Relaxed structures from a DFT study of an adlayer of dmap on Al/Ni-terminated NiAl(110)

They can include metastable forms and reference structures, such as a clean host or a free molecule. Learned potentials proposed many of the starting structures, and made any amorphous part.

A slab (Al32C5H12NNi32O), relaxed in rev-vdW-DF2 with the first 32 atoms held:
83
Lattice="9.9787 0 0 -3.3262 9.408 0 0 0 27.5" pbc="T T F"
Ni 0 0 6
Al 2.495 0 6
Ni 4.989 0 6
Al 7.484 0 6
Al -0.832 2.352 6
Ni 1.663 2.352 6
Al 4.158 2.352 6
Ni 6.652 2.352 6
Ni -1.663 4.704 6
Al 0.832 4.704 6
Ni 3.326 4.704 6
Al 5.821 4.704 6
Al -2.495 7.056 6
Ni 0 7.056 6
Al 2.495 7.056 6
Ni 4.989 7.056 6
Al 0.832 1.176 8.037
Ni 3.326 1.176 8.037
Al 5.821 1.176 8.037
Ni 8.316 1.176 8.037
Ni 0 3.528 8.037
Al 2.495 3.528 8.037
Ni 4.989 3.528 8.037
Al 7.484 3.528 8.037
Al -0.832 5.88 8.037
Ni 1.663 5.88 8.037
Al 4.158 5.88 8.037
Ni 6.653 5.88 8.037
Ni -1.663 8.232 8.037
Al 0.832 8.232 8.037
Ni 3.326 8.232 8.037
Al 5.821 8.232 8.037
Ni 4.995 0 10.024
Al 7.473 0.005 10.047
Ni 6.653 2.344 10.019
Al -0.832 2.365 10.035
Ni 1.665 2.37 10.007
Al 0.823 4.712 10.043
Ni 3.313 4.702 10.013
Al 5.807 4.689 10.045
Al 2.484 7.054 10.038
Al 2.502 0.016 10.052
Al 4.158 2.352 10.052
Ni -1.661 4.742 10.071
Ni -0.034 7.045 10.079
Ni 5 7.061 10.08
Al 7.476 7.066 10.085
Ni 6.646 9.395 10.084
Ni 3.337 1.217 11.993
Ni 8.316 1.211 11.96
Ni 4.958 3.505 11.992
Ni -0.003 3.555 11.963
Ni 6.61 5.769 11.961
Ni 1.639 5.88 11.961
Ni 3.286 8.218 11.971
Ni -1.573 8.306 11.983
Al 0.841 1.244 12.105
Al 7.466 3.508 12.106
Al 4.107 5.854 12.127
Al 0.838 8.259 12.127
Al 5.823 1.175 12.171
Al 2.479 3.541 12.156
Al 5.703 8.301 12.158
Al -0.82 5.863 12.37
O 6.863 7.563 13.367
N -0.98 5.962 14.649
H 7.221 4.794 14.771
H 0.874 4.949 14.793
H 0.998 6.724 14.81
C 6.972 7.516 14.795
H -0.938 8.058 14.769
H -1.233 3.878 14.851
H 0.518 0.249 15.109
H 6.312 6.7 15.146
H 5.491 9.061 15.139
C 8.244 4.801 15.173
C 0.406 5.87 15.168
C -1.557 7.233 15.165
C 6.524 8.826 15.433
H 8.21 4.836 16.278
H 0.394 5.864 16.273
H -1.469 7.233 16.27
H 6.568 8.752 16.53

A slab (Al32C5H12NNi32O), relaxed in rev-vdW-DF2 with the first 32 atoms held:
83
Lattice="9.9787 0 0 -3.3262 9.408 0 0 0 27.5" pbc="T T F"
Ni 0 0 6
Al 2.495 0 6
Ni 4.989 0 6
Al 7.484 0 6
Al -0.832 2.352 6
Ni 1.663 2.352 6
Al 4.158 2.352 6
Ni 6.652 2.352 6
Ni -1.663 4.704 6
Al 0.832 4.704 6
Ni 3.326 4.704 6
Al 5.821 4.704 6
Al -2.495 7.056 6
Ni 0 7.056 6
Al 2.495 7.056 6
Ni 4.989 7.056 6
Al 0.832 1.176 8.037
Ni 3.326 1.176 8.037
Al 5.821 1.176 8.037
Ni 8.316 1.176 8.037
Ni 0 3.528 8.037
Al 2.495 3.528 8.037
Ni 4.989 3.528 8.037
Al 7.484 3.528 8.037
Al -0.832 5.88 8.037
Ni 1.663 5.88 8.037
Al 4.158 5.88 8.037
Ni 6.653 5.88 8.037
Ni -1.663 8.232 8.037
Al 0.832 8.232 8.037
Ni 3.326 8.232 8.037
Al 5.821 8.232 8.037
Al 7.488 0.004 10.035
Al -0.825 2.349 10.046
Ni 1.675 2.349 10.05
Ni 6.644 2.337 10.043
Ni -1.656 4.704 10.018
Ni 3.329 4.708 10.022
Al 5.821 4.697 10.049
Ni 5.001 7.044 10.018
Al 7.479 7.04 10.032
Ni -0.007 7.052 10.033
Ni -3.323 9.399 10.011
Al 2.513 0.004 10.073
Ni 5.008 0.021 10.124
Al 4.166 2.348 10.066
Al 0.835 4.699 10.057
Al 2.499 7.06 10.051
Ni -1.7 8.178 11.936
Ni 3.39 8.248 11.931
Ni 8.302 1.16 11.964
Ni 3.273 1.274 12
Ni -0.005 3.524 11.985
Ni 5.008 3.51 11.979
Ni 1.671 5.873 11.982
Ni 6.652 5.872 11.975
Al 0.799 1.166 12.117
Al 7.495 3.533 12.087
Al 0.844 8.175 12.136
Al 5.827 8.227 12.147
Al 2.497 3.562 12.164
Al -0.828 5.87 12.171
Al 4.162 5.88 12.154
Al 5.876 1.198 12.61
O 4.407 0.089 13.474
H 7.698 2.992 14.816
H -1.025 8.437 14.844
C 4.22 0.033 14.911
H 8.147 0.7 14.906
N 6.203 1.499 14.855
H 6.02 3.608 14.863
H 2.198 0.803 14.961
H 3.543 8.886 14.973
H 4.242 2.162 15.146
C 6.698 2.832 15.246
C 7.159 0.476 15.33
H 1.439 8.546 15.261
C -0.567 9.327 15.301
C 4.862 1.299 15.444
H 6.769 2.905 16.348
H 7.211 0.483 16.435
H -0.654 9.244 16.396
H 4.924 1.271 16.55

A slab (Al32C5H12NNi32O), relaxed in rev-vdW-DF2 with the first 32 atoms held:
83
Lattice="9.9787 0 0 -3.3262 9.408 0 0 0 27.5" pbc="T T F"
Ni 0 0 6
Al 2.495 0 6
Ni 4.989 0 6
Al 7.484 0 6
Al -0.832 2.352 6
Ni 1.663 2.352 6
Al 4.158 2.352 6
Ni 6.652 2.352 6
Ni -1.663 4.704 6
Al 0.832 4.704 6
Ni 3.326 4.704 6
Al 5.821 4.704 6
Al -2.495 7.056 6
Ni 0 7.056 6
Al 2.495 7.056 6
Ni 4.989 7.056 6
Al 0.832 1.176 8.037
Ni 3.326 1.176 8.037
Al 5.821 1.176 8.037
Ni 8.316 1.176 8.037
Ni 0 3.528 8.037
Al 2.495 3.528 8.037
Ni 4.989 3.528 8.037
Al 7.484 3.528 8.037
Al -0.832 5.88 8.037
Ni 1.663 5.88 8.037
Al 4.158 5.88 8.037
Ni 6.653 5.88 8.037
Ni -1.663 8.232 8.037
Al 0.832 8.232 8.037
Ni 3.326 8.232 8.037
Al 5.821 8.232 8.037
Ni 0.008 0.016 10.042
Ni 4.977 0.003 10.05
Al 7.477 0.003 10.046
Al 9.144 2.349 10.035
Ni 6.649 2.361 10.01
Ni 3.333 4.707 10.033
Al 5.826 4.721 10.032
Ni 8.304 4.717 10.018
Al -2.495 7.064 10.05
Ni -0.003 7.053 10.022
Ni 4.982 7.057 10.019
Al 2.486 0.004 10.066
Ni 1.645 2.331 10.126
Al 4.139 2.348 10.074
Al 0.828 4.7 10.051
Al 2.491 7.06 10.057
Ni -0.062 3.513 11.931
Ni 5.028 3.583 11.936
Ni 3.377 1.077 12.001
Ni 8.329 1.193 11.963
Ni 1.655 5.887 11.982
Ni 6.653 5.889 11.976
Ni 3.331 8.236 11.985
Ni -1.683 8.252 11.982
Al 5.854 1.186 12.115
Al 7.479 3.534 12.146
Al 2.482 3.587 12.141
Al 5.811 8.229 12.09
Al -0.836 5.881 12.154
Al 4.155 5.891 12.171
Al 0.829 8.198 12.163
Al 0.776 1.159 12.617
O 2.258 2.263 13.479
H 4.401 3.258 14.845
H 5.557 8.841 14.824
N 0.44 0.884 14.857
H 4.456 1.48 14.943
H 8.494 1.734 14.909
C 2.456 2.306 14.914
H -0.176 2.923 14.948
H -2.762 8.179 14.889
H 2.384 0.176 15.153
C -0.488 1.938 15.322
C 3.921 2.376 15.296
H 1.938 3.214 15.275
C 6.558 8.977 15.26
C 1.783 1.054 15.448
H -0.531 1.949 16.428
H 4.018 2.444 16.391
H 6.479 8.917 16.361
H 1.72 1.085 16.553

A slab (Al32C5H12NNi32O), relaxed in rev-vdW-DF2 with the first 32 atoms held:
83
Lattice="9.9787 0 0 -3.3262 9.408 0 0 0 27.5" pbc="T T F"
Ni 0 0 6
Al 2.495 0 6
Ni 4.989 0 6
Al 7.484 0 6
Al -0.832 2.352 6
Ni 1.663 2.352 6
Al 4.158 2.352 6
Ni 6.652 2.352 6
Ni -1.663 4.704 6
Al 0.832 4.704 6
Ni 3.326 4.704 6
Al 5.821 4.704 6
Al -2.495 7.056 6
Ni 0 7.056 6
Al 2.495 7.056 6
Ni 4.989 7.056 6
Al 0.832 1.176 8.037
Ni 3.326 1.176 8.037
Al 5.821 1.176 8.037
Ni 8.316 1.176 8.037
Ni 0 3.528 8.037
Al 2.495 3.528 8.037
Ni 4.989 3.528 8.037
Al 7.484 3.528 8.037
Al -0.832 5.88 8.037
Ni 1.663 5.88 8.037
Al 4.158 5.88 8.037
Ni 6.653 5.88 8.037
Ni -1.663 8.232 8.037
Al 0.832 8.232 8.037
Ni 3.326 8.232 8.037
Al 5.821 8.232 8.037
Ni 4.988 0.005 10.021
Al 7.477 0.007 10.048
Al -0.832 2.364 10.038
Ni 1.649 2.351 10.041
Al 4.153 2.355 10.041
Ni 6.647 2.356 10.023
Al 0.82 4.717 10.038
Ni 3.308 4.705 10.009
Al 5.797 4.685 10.027
Ni 8.298 4.712 10.015
Ni -0.017 7.07 10.039
Al 2.482 7.056 10.043
Ni 0.007 0.026 10.136
Al 2.489 0.012 10.073
Ni 4.996 7.059 10.07
Al 7.474 7.08 10.096
Ni 8.32 1.227 11.947
Ni 6.58 5.76 11.928
Ni 3.333 1.225 11.975
Ni -0.017 3.547 11.952
Ni 4.964 3.51 11.981
Ni 1.637 5.891 11.975
Ni 3.28 8.229 11.968
Ni -1.578 8.294 12.026
Al 2.485 3.556 12.113
Al -0.844 5.871 12.101
Al 4.109 5.864 12.136
Al 5.826 1.179 12.159
Al 7.472 3.522 12.162
Al 0.831 8.255 12.152
Al 5.707 8.275 12.16
Al 0.836 1.253 12.414
O 6.852 8.017 13.532
N 0.853 1.231 14.683
H 8.85 0.56 14.827
H 2.908 1.692 14.831
H -0.525 2.837 14.791
H 1.185 3.327 14.772
H -0.773 9.366 14.79
C 6.773 8.219 14.938
C 9.834 0.281 15.244
C 2.21 0.921 15.187
C 0.478 2.582 15.161
H 4.689 7.638 15.154
H 5.855 6.295 15.28
H -2.233 7.912 15.364
C 5.678 7.347 15.543
H 9.797 0.419 16.344
H 2.211 0.901 16.293
H 0.49 2.605 16.266
H 5.667 7.441 16.64

A slab (Al32C5H12NNi32O), relaxed in rev-vdW-DF2 with the first 32 atoms held:
83
Lattice="9.9787 0 0 -3.3262 9.408 0 0 0 27.5" pbc="T T F"
Ni 0 0 6
Al 2.495 0 6
Ni 4.989 0 6
Al 7.484 0 6
Al -0.832 2.352 6
Ni 1.663 2.352 6
Al 4.158 2.352 6
Ni 6.652 2.352 6
Ni -1.663 4.704 6
Al 0.832 4.704 6
Ni 3.326 4.704 6
Al 5.821 4.704 6
Al -2.495 7.056 6
Ni 0 7.056 6
Al 2.495 7.056 6
Ni 4.989 7.056 6
Al 0.832 1.176 8.037
Ni 3.326 1.176 8.037
Al 5.821 1.176 8.037
Ni 8.316 1.176 8.037
Ni 0 3.528 8.037
Al 2.495 3.528 8.037
Ni 4.989 3.528 8.037
Al 7.484 3.528 8.037
Al -0.832 5.88 8.037
Ni 1.663 5.88 8.037
Al 4.158 5.88 8.037
Ni 6.653 5.88 8.037
Ni -1.663 8.232 8.037
Al 0.832 8.232 8.037
Ni 3.326 8.232 8.037
Al 5.821 8.232 8.037
Al 2.494 0.006 10.049
Ni 9.975 0.002 10.017
Ni 1.672 2.367 10.045
Ni 6.644 2.356 10.048
Al 9.142 2.356 10.05
Ni -1.664 4.714 10.013
Al 0.829 4.701 10.035
Al -2.489 7.071 10.035
Ni -0.013 7.066 10.019
Ni 4.996 7.058 10.034
Ni 1.661 9.403 10.021
Al 7.482 0.005 10.055
Al 4.15 2.354 10.063
Ni 3.308 4.683 10.12
Al 5.807 4.702 10.069
Al 2.489 7.049 10.055
Ni 1.6 5.851 11.941
Ni 6.687 5.93 11.941
Ni 3.308 1.194 11.976
Ni 8.322 1.181 11.984
Ni 5.047 3.432 11.988
Ni 0.017 3.55 11.964
Ni -1.658 8.24 11.978
Ni 3.324 8.237 11.979
Al 0.823 1.169 12.099
Al 7.512 3.541 12.13
Al 4.145 5.928 12.135
Al 0.832 8.227 12.149
Al 5.823 1.143 12.159
Al -0.837 5.886 12.159
Al 5.822 8.244 12.16
Al 2.434 3.506 12.627
O 3.923 4.578 13.465
H 0.159 2.368 14.823
H 2.16 1.079 14.88
N 2.109 3.191 14.893
H 0.221 4.14 14.936
C 4.168 4.548 14.896
H 5.813 5.95 14.877
H 3.752 1.838 14.995
H 4.825 3.68 15.085
H 4.221 6.698 15.185
C 2.71 1.913 15.334
C 0.687 3.211 15.29
H 2.192 5.239 15.324
C 4.846 5.813 15.383
C 2.799 4.339 15.518
H 2.665 1.83 16.436
H 0.596 3.137 16.39
H 5.028 5.744 16.468
H 2.877 4.194 16.614

A slab (Al32C10H24N2Ni32O2), relaxed in rev-vdW-DF2 with the first 32 atoms held:
102
Lattice="9.9787 0 0 -3.3262 9.408 0 0 0 27.5" pbc="T T F"
Ni 0 0 6
Al 2.495 0 6
Ni 4.989 0 6
Al 7.484 0 6
Al -0.832 2.352 6
Ni 1.663 2.352 6
Al 4.158 2.352 6
Ni 6.652 2.352 6
Ni -1.663 4.704 6
Al 0.832 4.704 6
Ni 3.326 4.704 6
Al 5.821 4.704 6
Al -2.495 7.056 6
Ni 0 7.056 6
Al 2.495 7.056 6
Ni 4.989 7.056 6
Al 0.832 1.176 8.037
Ni 3.326 1.176 8.037
Al 5.821 1.176 8.037
Ni 8.316 1.176 8.037
Ni 0 3.528 8.037
Al 2.495 3.528 8.037
Ni 4.989 3.528 8.037
Al 7.484 3.528 8.037
Al -0.832 5.88 8.037
Ni 1.663 5.88 8.037
Al 4.158 5.88 8.037
Ni 6.653 5.88 8.037
Ni -1.663 8.232 8.037
Al 0.832 8.232 8.037
Ni 3.326 8.232 8.037
Al 5.821 8.232 8.037
Ni 4.991 0.029 10.048
Al 7.465 0.015 10.038
Al 9.137 2.365 10.025
Ni -1.662 4.734 10.047
Al 0.812 4.719 10.038
Al 5.801 4.695 10.025
Al 2.484 7.069 10.025
Al -0.851 9.399 10.025
Ni 6.623 2.342 10.067
Ni 1.681 2.382 10.052
Al 4.151 2.365 10.069
Ni 3.3 4.692 10.081
Ni -0.03 7.046 10.067
Ni 5.007 7.086 10.052
Al 7.477 7.069 10.07
Ni 6.627 9.396 10.081
Ni 3.275 1.103 11.918
Ni 6.6 5.807 11.918
Ni 8.291 1.202 11.951
Ni -0.034 3.557 11.967
Ni 5.041 3.553 11.992
Ni 1.638 5.906 11.952
Ni -1.611 8.258 11.992
Ni 3.293 8.261 11.967
Al 0.796 1.24 12.071
Al 7.482 3.528 12.09
Al 4.122 5.944 12.071
Al 0.83 8.232 12.09
Al 2.384 3.596 12.215
Al 5.711 8.3 12.215
Al 5.812 1.158 12.336
Al -0.841 5.862 12.337
O 3.598 3.098 13.499
O 6.925 7.805 13.5
N 5.571 1.268 14.705
H 5.957 3.314 14.696
N -1.082 5.974 14.705
H -0.695 8.019 14.697
H 3.615 0.486 14.751
H 7.652 1.611 14.814
H 6.94 5.192 14.752
H 0.999 6.315 14.814
C 3.841 3.147 14.894
H 8.248 3.992 14.905
H 0.51 4.607 14.859
C 7.169 7.853 14.895
H 1.596 8.694 14.904
H 3.837 9.31 14.858
H 1.175 0.513 15
H 4.498 5.215 14.999
C 4.596 0.292 15.205
H 9.408 0.295 15.214
C 6.905 0.909 15.216
C 5.247 2.628 15.185
H 2.752 4.995 15.214
C 7.921 4.998 15.206
C 0.252 5.614 15.217
C -1.405 7.334 15.186
H 3.084 2.509 15.395
H 6.411 7.216 15.396
C 3.732 4.565 15.452
C -2.918 9.272 15.453
H 4.521 0.338 16.311
H 6.917 0.936 16.325
H 5.412 2.67 16.283
H 7.847 5.044 16.312
H 0.264 5.642 16.326
H -1.24 7.376 16.284
H 3.865 4.566 16.546
H -2.786 9.273 16.547

A slab (Al32C10H24N2Ni32O2), relaxed in rev-vdW-DF2 with the first 32 atoms held:
102
Lattice="9.9787 0 0 -3.3262 9.408 0 0 0 27.5" pbc="T T F"
Ni 0 0 6
Al 2.495 0 6
Ni 4.989 0 6
Al 7.484 0 6
Al -0.832 2.352 6
Ni 1.663 2.352 6
Al 4.158 2.352 6
Ni 6.652 2.352 6
Ni -1.663 4.704 6
Al 0.832 4.704 6
Ni 3.326 4.704 6
Al 5.821 4.704 6
Al -2.495 7.056 6
Ni 0 7.056 6
Al 2.495 7.056 6
Ni 4.989 7.056 6
Al 0.832 1.176 8.037
Ni 3.326 1.176 8.037
Al 5.821 1.176 8.037
Ni 8.316 1.176 8.037
Ni 0 3.528 8.037
Al 2.495 3.528 8.037
Ni 4.989 3.528 8.037
Al 7.484 3.528 8.037
Al -0.832 5.88 8.037
Ni 1.663 5.88 8.037
Al 4.158 5.88 8.037
Ni 6.653 5.88 8.037
Ni -1.663 8.232 8.037
Al 0.832 8.232 8.037
Ni 3.326 8.232 8.037
Al 5.821 8.232 8.037
Al 2.49 0.007 10.022
Ni 5.001 0.017 10.03
Al 7.464 0.011 10.038
Ni 6.647 2.333 10.026
Ni 1.671 2.381 10.048
Al 9.142 2.355 10.03
Al 0.826 4.705 10.04
Ni 3.306 4.69 10.048
Al 5.813 4.705 10.025
Al 2.491 7.065 10.026
Al 4.156 2.357 10.06
Ni -1.665 4.741 10.057
Ni -0.033 7.041 10.061
Ni 5.003 7.075 10.076
Al 7.477 7.062 10.079
Ni 6.636 9.383 10.079
Ni 3.303 1.181 11.933
Ni -0.008 3.546 11.941
Ni 4.979 3.546 11.937
Ni 1.649 5.884 11.924
Ni 8.265 1.196 11.96
Ni 6.626 5.775 11.968
Ni -1.58 8.31 11.97
Ni 3.288 8.267 11.968
Al 0.801 1.229 12.089
Al 7.469 3.516 12.077
Al 4.105 5.888 12.103
Al 0.838 8.252 12.075
Al 5.697 8.31 12.182
Al -0.788 5.858 12.347
Al 5.763 1.207 12.439
Al 2.47 3.563 12.486
O 6.83 7.469 13.365
H 3.094 1.435 14.21
O 2.647 3.456 14.277
H 5.04 3.388 14.603
N -0.847 5.996 14.637
H 1.065 6.918 14.663
H -1.051 8.083 14.741
H 7.646 0.905 14.842
N 5.59 1.374 14.757
H 7.27 2.632 14.845
H -0.856 3.907 14.825
H 7.504 4.661 14.828
H 1.096 5.146 14.819
C 6.944 7.3 14.782
C 3.193 2.314 14.898
H 6.408 6.368 15.046
H 2.528 8.713 14.999
H 0.829 9.248 14.99
C 0.556 6.057 15.114
H 0.086 0.009 15.219
C 6.953 1.661 15.233
C 4.705 2.504 15.171
C -1.442 4.766 15.185
C -1.561 7.193 15.151
C 5.164 0.093 15.339
H 5.221 8.48 15.298
C 6.295 8.457 15.527
H 1.339 1.877 15.916
C 2.399 2.022 16.169
H 0.568 6.152 16.218
H 6.984 1.676 16.341
H 4.879 2.701 16.25
H -1.431 4.787 16.293
H -1.464 7.208 16.256
H 5.17 0.141 16.446
H 6.416 8.341 16.616
H 2.766 1.124 16.691
H 2.471 2.88 16.858

A slab (Al32C10H24N2Ni32O2), relaxed in rev-vdW-DF2 with the first 32 atoms held:
102
Lattice="9.9787 0 0 -3.3262 9.408 0 0 0 27.5" pbc="T T F"
Ni 0 0 6
Al 2.495 0 6
Ni 4.989 0 6
Al 7.484 0 6
Al -0.832 2.352 6
Ni 1.663 2.352 6
Al 4.158 2.352 6
Ni 6.652 2.352 6
Ni -1.663 4.704 6
Al 0.832 4.704 6
Ni 3.326 4.704 6
Al 5.821 4.704 6
Al -2.495 7.056 6
Ni 0 7.056 6
Al 2.495 7.056 6
Ni 4.989 7.056 6
Al 0.832 1.176 8.037
Ni 3.326 1.176 8.037
Al 5.821 1.176 8.037
Ni 8.316 1.176 8.037
Ni 0 3.528 8.037
Al 2.495 3.528 8.037
Ni 4.989 3.528 8.037
Al 7.484 3.528 8.037
Al -0.832 5.88 8.037
Ni 1.663 5.88 8.037
Al 4.158 5.88 8.037
Ni 6.653 5.88 8.037
Ni -1.663 8.232 8.037
Al 0.832 8.232 8.037
Ni 3.326 8.232 8.037
Al 5.821 8.232 8.037
Al 7.471 0.004 10.025
Al 4.148 2.343 10.031
Al 9.126 2.372 10.035
Al 0.824 4.717 10.019
Al 2.479 7.063 10.033
Al 7.475 7.059 10.044
Ni 0.014 0.032 10.052
Al 2.487 0.011 10.063
Ni 1.649 2.341 10.069
Ni 6.655 2.374 10.055
Ni 3.344 4.721 10.06
Al 5.816 4.71 10.072
Ni 8.287 4.695 10.065
Ni 4.965 7.034 10.072
Ni 0.006 7.095 10.061
Ni 1.635 9.391 10.062
Ni 4.955 3.447 11.94
Ni -0.014 3.576 11.948
Ni 3.393 1.202 11.988
Ni 8.274 1.195 11.957
Ni 1.638 5.89 11.955
Ni 6.7 5.91 11.988
Ni -1.683 8.183 11.966
Ni 3.295 8.239 11.957
Al 5.819 1.165 12.096
Al 0.697 1.276 12.148
Al 2.465 3.566 12.093
Al -0.842 5.893 12.084
Al 5.774 8.282 12.059
Al 4.05 5.942 12.204
Al 7.497 3.515 12.332
Al 0.847 8.197 12.343
O 1.817 0.491 13.376
O 5.246 5.366 13.477
N 7.337 3.662 14.697
H 7.566 5.739 14.704
N 0.558 8.207 14.72
C 1.788 0.347 14.79
H 5.454 2.717 14.769
H -0.578 4.136 14.767
H 0.227 6.12 14.811
H 1.929 6.601 14.796
H -1.432 7.64 14.753
H 4.64 0.753 14.857
H 6.864 1.636 14.897
H 9.019 2.409 14.858
C 5.463 5.392 14.878
H 3.157 2.03 15.035
H 5.886 7.518 15.042
H 2.53 8.876 14.962
H 0.731 0.159 15.088
C 6.454 2.607 15.21
C 8.701 3.405 15.197
C 6.906 4.993 15.181
C 0.938 6.863 15.194
H 4.172 7.097 15.237
C -0.828 8.456 15.185
H 1.458 2.414 15.316
H 4.762 4.668 15.342
C 1.517 9.172 15.273
C 2.226 1.642 15.472
C 5.195 6.774 15.473
H 6.391 2.644 16.317
H 8.725 3.458 16.304
H 7.057 5.039 16.281
H 0.948 6.833 16.302
H -0.861 8.363 16.293
H 1.458 9.204 16.38
H 2.363 1.494 16.555
H 5.321 6.76 16.567

A slab (Al32C10H24N2Ni32O2), relaxed in rev-vdW-DF2 with the first 32 atoms held:
102
Lattice="9.9787 0 0 -3.3262 9.408 0 0 0 27.5" pbc="T T F"
Ni 0 0 6
Al 2.495 0 6
Ni 4.989 0 6
Al 7.484 0 6
Al -0.832 2.352 6
Ni 1.663 2.352 6
Al 4.158 2.352 6
Ni 6.652 2.352 6
Ni -1.663 4.704 6
Al 0.832 4.704 6
Ni 3.326 4.704 6
Al 5.821 4.704 6
Al -2.495 7.056 6
Ni 0 7.056 6
Al 2.495 7.056 6
Ni 4.989 7.056 6
Al 0.832 1.176 8.037
Ni 3.326 1.176 8.037
Al 5.821 1.176 8.037
Ni 8.316 1.176 8.037
Ni 0 3.528 8.037
Al 2.495 3.528 8.037
Ni 4.989 3.528 8.037
Al 7.484 3.528 8.037
Al -0.832 5.88 8.037
Ni 1.663 5.88 8.037
Al 4.158 5.88 8.037
Ni 6.653 5.88 8.037
Ni -1.663 8.232 8.037
Al 0.832 8.232 8.037
Ni 3.326 8.232 8.037
Al 5.821 8.232 8.037
Al 2.506 0.015 10.009
Al 7.487 0.01 10.033
Al 9.133 2.358 10.034
Al 0.8 4.708 10.037
Al 5.811 4.713 10.044
Ni -0.008 7.047 10.038
Al 2.492 7.059 10.021
Ni -3.32 9.407 10.039
Ni 4.998 0.031 10.053
Ni 6.615 2.33 10.054
Ni 1.665 2.358 10.083
Al 4.147 2.354 10.064
Ni -1.669 4.738 10.077
Ni 3.292 4.66 10.064
Ni 5.008 7.09 10.089
Al 7.48 7.063 10.076
Ni 1.618 5.895 11.949
Ni -1.606 8.311 11.921
Ni 3.328 8.254 11.931
Ni 3.316 1.095 11.965
Ni 8.304 1.173 11.96
Ni -0.042 3.536 11.973
Ni 5.029 3.564 11.97
Ni 6.676 5.832 11.984
Al 0.782 1.175 12.145
Al 7.472 3.517 12.072
Al 4.093 5.91 12.054
Al 0.849 8.227 12.081
Al 2.355 3.599 12.188
Al 5.856 1.155 12.324
Al 5.811 8.279 12.25
Al -0.846 5.899 12.351
O 3.502 2.848 13.412
O 5.993 6.985 13.588
H -1.808 8.006 14.63
H 7.639 0.436 14.736
N 5.745 1.343 14.675
H 7.68 2.2 14.748
H 5.653 3.431 14.732
H 1.027 5.831 14.71
N -1.076 6.039 14.662
H 4.045 0.105 14.838
C 3.636 2.761 14.827
H 7.659 4.344 14.824
H 0.426 7.492 14.831
H -0.578 4.01 14.876
C 6.428 6.781 14.922
H 2.289 8.67 14.854
C 7.144 1.327 15.139
C -2.058 7.053 15.134
C 5.076 0.151 15.213
H 3.045 1.888 15.167
C 5.106 2.579 15.176
C -1.361 4.707 15.212
H 3.604 4.912 15.151
H 6.2 5.727 15.172
C 0.246 6.463 15.154
H 2.022 4.108 15.306
C 3.094 4.007 15.52
H 4.555 7.575 15.652
H 5.916 8.729 15.738
C 5.628 7.675 15.869
H 7.181 1.322 16.247
H -1.895 7.184 16.226
H 5.073 0.165 16.323
H 5.222 2.617 16.28
H -1.395 4.738 16.321
H 0.282 6.412 16.262
H 3.228 3.936 16.611
H 5.807 7.392 16.919

A slab (Al32C15H36N3Ni32O3), relaxed in rev-vdW-DF2 with the first 32 atoms held:
121
Lattice="9.9787 0 0 -3.3262 9.408 0 0 0 27.5" pbc="T T F"
Ni 0 0 6
Al 2.495 0 6
Ni 4.989 0 6
Al 7.484 0 6
Al -0.832 2.352 6
Ni 1.663 2.352 6
Al 4.158 2.352 6
Ni 6.652 2.352 6
Ni -1.663 4.704 6
Al 0.832 4.704 6
Ni 3.326 4.704 6
Al 5.821 4.704 6
Al -2.495 7.056 6
Ni 0 7.056 6
Al 2.495 7.056 6
Ni 4.989 7.056 6
Al 0.832 1.176 8.037
Ni 3.326 1.176 8.037
Al 5.821 1.176 8.037
Ni 8.316 1.176 8.037
Ni 0 3.528 8.037
Al 2.495 3.528 8.037
Ni 4.989 3.528 8.037
Al 7.484 3.528 8.037
Al -0.832 5.88 8.037
Ni 1.663 5.88 8.037
Al 4.158 5.88 8.037
Ni 6.653 5.88 8.037
Ni -1.663 8.232 8.037
Al 0.832 8.232 8.037
Ni 3.326 8.232 8.037
Al 5.821 8.232 8.037
Al 2.507 0.004 10.038
Ni 6.647 2.327 10.047
Al 4.168 2.375 10.019
Al 5.822 4.697 10.025
Ni 8.314 4.675 10.017
Ni 3.337 4.758 10.049
Al 7.471 7.042 10.015
Al 2.473 7.07 10.044
Al 4.165 9.399 10.029
Ni 0.025 0.018 10.072
Al -0.819 2.348 10.056
Ni 1.654 2.331 10.08
Al 0.83 4.691 10.063
Ni 4.962 7.021 10.053
Ni 0.009 7.07 10.075
Ni 5.015 0.03 10.155
Ni 8.257 1.146 11.916
Ni 3.384 1.251 11.939
Ni 6.634 5.862 11.949
Ni -1.695 8.174 11.944
Ni 3.389 8.238 11.925
Ni 5.004 3.536 11.956
Ni -0.036 3.556 12.016
Ni 1.698 5.817 11.972
Al 7.439 3.543 12.088
Al 2.543 3.555 12.076
Al -0.877 5.847 12.079
Al 5.828 8.216 12.084
Al 0.953 1.086 12.232
Al 0.705 8.328 12.164
Al 4.212 5.873 12.386
Al 5.846 1.214 12.566
O 1.727 7.402 13.363
O 0.16 2.048 13.544
O 6.023 0.86 14.312
N 4.035 6.115 14.635
H 3.594 1.899 14.701
H -0.814 4.163 14.724
H 2.173 5.142 14.702
H 4.242 8.242 14.703
H 4.284 4.029 14.818
H 5.796 4.969 14.841
C 1.768 7.25 14.788
C 0.312 2.344 14.937
H 5.761 7.304 14.863
H -0.087 6.139 15.038
H 1.291 2.854 15.068
C 2.635 6.05 15.131
C 4.696 7.338 15.137
H -0.278 7.907 15.078
H 8.201 2.755 15.238
C 4.753 4.949 15.188
H 2.215 8.181 15.172
H 9.408 0.451 15.348
H 5.937 2.651 15.336
H 1.212 0.431 15.434
C 5.609 1.597 15.448
C -0.813 3.269 15.365
C 0.376 7.077 15.381
C 4.097 1.566 15.624
C 0.303 1.019 15.712
H 3.763 0.537 15.833
H 2.66 5.941 16.235
H 4.609 7.374 16.24
H 4.719 4.967 16.294
H -0.711 3.568 16.417
H 7.399 0.97 16.517
H 3.798 2.202 16.468
H 0.431 7.057 16.482
C 6.301 1.004 16.688
H 2.628 9.37 16.789
N 0.161 1.169 17.159
H 6.608 3.585 17.23
H 1.404 2.872 17.312
H 5.749 8.784 17.395
H -2.462 8.609 17.643
H 2.215 1.343 17.765
C 1.252 1.896 17.795
C 6.641 9.283 17.796
N 5.967 1.702 17.932
C 6.738 2.928 18.101
H 7.827 2.726 18.216
H 9.828 0.01 18.879
H 0.996 2.076 18.851
H 6.383 3.466 18.993
H 2.165 9.357 18.986
C 6.126 0.841 19.093
H 7.178 0.506 19.246
H 5.81 1.38 19.999
